Relaxed structures: Pm-3m Ca3SnO(100) on Pca21 HfO2(100)

2 cells of Ca3SnO(100) on 2 of HfO2(100), with [001] along [001]; the film is strained by +4.8% and +4.3% in the plane and −2.1% along its normal. The learned potential PET-MAD placed the film on the substrate, for up to three pairs of terminations. DFT then relaxed up to 6 Å on each side of the interface, with the rest of the substrate held and the rest of the film rigid, and the same atoms of each slab alone.

The interface (30 Ca, 28 Hf, 66 O and 10 Sn atoms), relaxed in r2SCAN+rVV10:
134
Lattice="0 5.0371 0 -10.0294 0 0 0 0 56" pbc="T T F"
O -10.015 3.817 6.673
O -5 3.817 6.673
O -7.566 1.127 6.858
O -2.552 1.127 6.858
Hf -8.826 2.534 7.607
Hf -3.812 2.534 7.607
Hf -6.237 4.989 7.789
Hf -1.223 4.989 7.789
O -7.309 3.434 8.475
O -2.295 3.434 8.475
O -9.947 1.286 8.724
O -4.932 1.286 8.724
O -9.92 3.794 9.263
O -4.905 3.794 9.263
O -7.291 0.844 9.601
O -2.277 0.844 9.601
Hf -6.211 2.518 10.197
Hf -1.196 2.518 10.197
Hf -8.851 5.009 10.523
Hf -3.836 5.009 10.523
O -7.85 3.27 11.094
O -2.835 3.27 11.094
O -5.198 1.26 11.514
O -0.183 1.26 11.514
O -5.206 3.772 11.821
O -0.191 3.772 11.821
O -7.884 0.694 12.309
O -2.869 0.694 12.309
Hf -8.864 2.522 12.827
Hf -3.849 2.522 12.827
Hf -6.18 0.003 13.168
Hf -1.165 0.003 13.168
O -7.16 3.213 13.687
O -2.146 3.213 13.687
O -9.826 1.261 14.224
O -4.812 1.261 14.224
O -9.826 3.779 14.383
O -4.812 3.779 14.383
O -7.16 0.694 14.92
O -2.146 0.694 14.92
Hf -6.18 2.522 15.439
Hf -1.165 2.522 15.439
Hf -8.864 0.003 15.78
Hf -3.849 0.003 15.78
O -7.884 3.213 16.298
O -2.869 3.213 16.298
O -5.218 1.261 16.835
O -0.203 1.261 16.835
O -5.218 3.779 16.994
O -0.203 3.779 16.994
O -7.884 0.694 17.532
O -2.869 0.694 17.532
Hf -8.864 2.522 18.05
Hf -3.849 2.522 18.05
Hf -6.18 0.003 18.391
Hf -1.165 0.003 18.391
O -7.16 3.213 18.909
O -2.146 3.213 18.909
O -4.809 1.24 19.391
O -9.86 1.262 19.36
O -4.816 3.76 19.697
O -9.84 3.819 19.765
O -7.219 0.798 20.112
O -2.134 0.687 20.166
Hf -1.194 2.475 20.633
Hf -6.193 2.486 20.707
Hf -3.761 4.935 21.038
Hf -8.863 0.127 21.088
O -2.731 3.232 21.653
O -7.624 3.584 21.69
O -5.07 1.182 21.913
O -9.912 1.679 21.869
O -5.07 3.678 22.412
O -7.658 1.091 22.733
O -9.957 4.214 22.8
O -2.634 0.767 22.853
Hf -3.809 2.321 23.371
Hf -8.749 2.665 23.425
Hf -6.25 4.964 23.447
Hf -1.238 0.075 24.092
O -7.34 3.685 24.437
O -4.94 0.982 24.532
O -0.109 1.734 24.502
O -2.603 3.421 24.457
O -1.632 0.201 26.067
Ca -1.279 2.54 26.316
Ca -3.883 5.028 26.343
Ca -6.92 0.09 28.383
Sn -4.017 2.562 28.36
Ca -1.165 0.081 28.473
Sn -9.061 2.623 28.609
Ca -4.037 0.085 30.623
O -6.566 0.089 30.719
Ca -6.521 2.608 30.719
O -1.511 0.089 30.784
Ca -1.548 2.606 30.776
Ca -9.039 0.09 30.908
Ca -6.54 0.089 33.11
Ca -1.525 0.089 33.11
Sn -9.047 2.608 33.11
Sn -4.033 2.608 33.11
Ca -9.047 0.089 35.463
O -6.54 0.089 35.463
Ca -4.033 0.089 35.463
O -1.525 0.089 35.463
Ca -6.54 2.608 35.463
Ca -1.525 2.608 35.463
Ca -6.54 0.089 37.817
Ca -1.525 0.089 37.817
Sn -9.047 2.608 37.817
Sn -4.033 2.608 37.817
Ca -9.047 0.089 40.171
O -6.54 0.089 40.171
Ca -4.033 0.089 40.171
O -1.525 0.089 40.171
Ca -6.54 2.608 40.171
Ca -1.525 2.608 40.171
Ca -6.54 0.089 42.525
Ca -1.525 0.089 42.525
Sn -9.047 2.608 42.525
Sn -4.033 2.608 42.525
Ca -4.039 0.092 44.724
O -6.553 0.093 44.829
Ca -6.564 2.604 44.849
O -1.534 0.094 44.925
Ca -1.507 2.609 44.904
Ca -9.037 0.098 45.002
Sn -4.05 2.598 47.012
Ca -6.148 0.056 47.181
Ca -1.885 0.075 47.243
Sn -9.01 2.658 47.35
Ca -8.768 0.137 49.301
O -6.666 0.286 49.371
Ca -6.179 2.487 49.358

The strained slab of Pm-3m Ca3SnO(100) alone (30 Ca, 10 O and 10 Sn atoms), relaxed in r2SCAN+rVV10:
50
Lattice="0 5.0371 0 -10.0294 0 0 0 0 38.4" pbc="T T F"
Ca -1.112 2.792 7.671
O -1.592 4.995 7.668
Ca -3.687 0.113 7.785
Sn -4.003 2.63 9.706
Ca -6.803 0.166 9.784
Ca -1.03 0.192 9.829
Sn -8.952 2.687 9.984
Ca -3.949 0.151 12.01
O -6.483 0.153 12.12
Ca -6.464 2.676 12.119
O -1.444 0.156 12.178
Ca -1.455 2.684 12.151
Ca -8.961 0.157 12.288
Ca -6.463 0.158 14.491
Ca -1.448 0.158 14.491
Sn -8.97 2.676 14.491
Sn -3.955 2.676 14.491
Ca -8.97 0.158 16.845
O -6.463 0.158 16.845
Ca -3.955 0.158 16.845
O -1.448 0.158 16.845
Ca -6.463 2.676 16.845
Ca -1.448 2.676 16.845
Ca -6.463 0.158 19.199
Ca -1.448 0.158 19.199
Sn -8.97 2.676 19.199
Sn -3.955 2.676 19.199
Ca -8.97 0.158 21.553
O -6.463 0.158 21.553
Ca -3.955 0.158 21.553
O -1.448 0.158 21.553
Ca -6.463 2.676 21.553
Ca -1.448 2.676 21.553
Ca -6.463 0.158 23.906
Ca -1.448 0.158 23.906
Sn -8.97 2.676 23.906
Sn -3.955 2.676 23.906
Ca -3.962 0.161 26.106
O -6.475 0.162 26.211
Ca -6.487 2.673 26.231
O -1.456 0.163 26.307
Ca -1.429 2.677 26.286
Ca -8.959 0.166 26.384
Sn -3.972 2.667 28.394
Ca -6.071 0.124 28.562
Ca -1.807 0.144 28.625
Sn -8.933 2.727 28.732
Ca -8.69 0.206 30.682
Ca -6.102 2.556 30.74
O -6.589 0.355 30.752
